Relaxed structures: Au(111) on C-ended W2C(110) (ζ-Fe2N structure)

The metal film is strained to fit the substrate, and the learned potential PET-MAD placed it. DFT then relaxed the substrate's upper half and the film's two nearest planes, with the rest of the film rigid.

The substrate's slab alone (24 C and 48 W atoms), relaxed in r2SCAN+rVV10:
72
Lattice="7.6788 0 0 0 10.3903 0 0 0 30.6544" pbc="T T F"
C 3.2 1.137 5.501
C 7.039 1.46 5.5
C 3.2 6.332 5.501
C 7.039 6.655 5.5
W 5.256 0.473 5.756
W 1.415 2.124 5.757
W 5.256 5.669 5.756
W 1.415 7.319 5.757
W 6.268 3.07 6.526
W 2.428 4.724 6.526
W 6.268 8.265 6.526
W 2.428 9.919 6.526
W 0.01 0.428 7.279
W 3.85 2.17 7.279
W 0.01 5.623 7.279
W 3.85 7.365 7.279
W 1.103 2.923 8.242
W 4.942 4.869 8.243
W 1.103 8.118 8.242
W 4.942 10.064 8.243
C 3.019 3.883 8.284
C 6.859 3.91 8.284
C 3.019 9.078 8.284
C 6.859 9.105 8.284
W 2.243 0.434 9.183
W 6.082 2.163 9.182
W 2.243 5.629 9.183
W 6.082 7.358 9.182
W 3.537 3.019 10.085
W 7.377 4.774 10.085
W 3.537 8.214 10.085
W 7.377 9.969 10.085
W 4.705 0.442 11.028
C 2.794 1.302 11.03
C 6.633 1.296 11.029
W 0.866 2.155 11.028
W 4.705 5.637 11.028
C 2.794 6.497 11.03
C 6.633 6.491 11.029
W 0.866 7.351 11.028
W 5.87 3.002 12.013
C 0.125 3.866 11.958
C 3.964 3.926 11.958
W 2.031 4.791 12.013
W 5.87 8.197 12.013
C 0.125 9.062 11.958
C 3.964 9.121 11.958
W 2.031 9.986 12.013
W 7.103 0.421 12.895
W 3.264 2.176 12.895
W 7.103 5.616 12.895
W 3.264 7.372 12.895
W 0.536 2.966 13.842
W 4.376 4.827 13.842
W 0.536 8.161 13.842
W 4.376 10.022 13.842
W 1.724 0.465 14.611
W 5.564 2.132 14.611
W 1.724 5.66 14.611
W 5.564 7.327 14.611
C 3.641 1.305 14.907
C 7.481 1.292 14.906
C 3.641 6.501 14.907
C 7.481 6.487 14.906
W 3.029 3.176 15.45
W 6.868 4.617 15.45
W 3.029 8.371 15.45
W 6.868 9.812 15.45
C 4.97 3.81 15.753
C 1.13 3.982 15.753
C 4.97 9.005 15.753
C 1.13 9.178 15.753

The strained film alone (44 Au atoms), relaxed in r2SCAN+rVV10:
44
Lattice="7.6788 0 0 0 10.3903 0 0 0 30.6544" pbc="T T F"
Au 5.751 0.633 17.942
Au 0.864 1.577 17.942
Au 3.657 2.522 17.942
Au 6.449 3.466 17.942
Au 1.562 4.411 17.942
Au 4.355 5.356 17.942
Au 7.147 6.3 17.942
Au 2.26 7.245 17.942
Au 5.053 8.189 17.942
Au 0.166 9.134 17.942
Au 2.958 10.079 17.942
Au 7.386 0.341 20.349
Au 2.5 1.285 20.349
Au 5.292 2.23 20.349
Au 0.406 3.175 20.349
Au 3.198 4.119 20.349
Au 5.99 5.064 20.349
Au 1.104 6.008 20.349
Au 3.896 6.953 20.349
Au 6.688 7.897 20.349
Au 1.802 8.842 20.349
Au 4.594 9.787 20.349
Au 1.358 0.038 22.689
Au 4.151 0.983 22.689
Au 6.943 1.927 22.689
Au 2.057 2.872 22.689
Au 4.849 3.816 22.689
Au 7.641 4.761 22.689
Au 2.755 5.705 22.689
Au 5.547 6.65 22.689
Au 0.66 7.595 22.689
Au 3.453 8.539 22.689
Au 6.245 9.484 22.689
Au 5.78 0.668 25.056
Au 0.893 1.612 25.056
Au 3.685 2.557 25.056
Au 6.478 3.501 25.056
Au 1.591 4.446 25.056
Au 4.383 5.391 25.056
Au 7.176 6.335 25.056
Au 2.289 7.28 25.056
Au 5.082 8.224 25.056
Au 0.195 9.169 25.056
Au 2.987 10.114 25.056
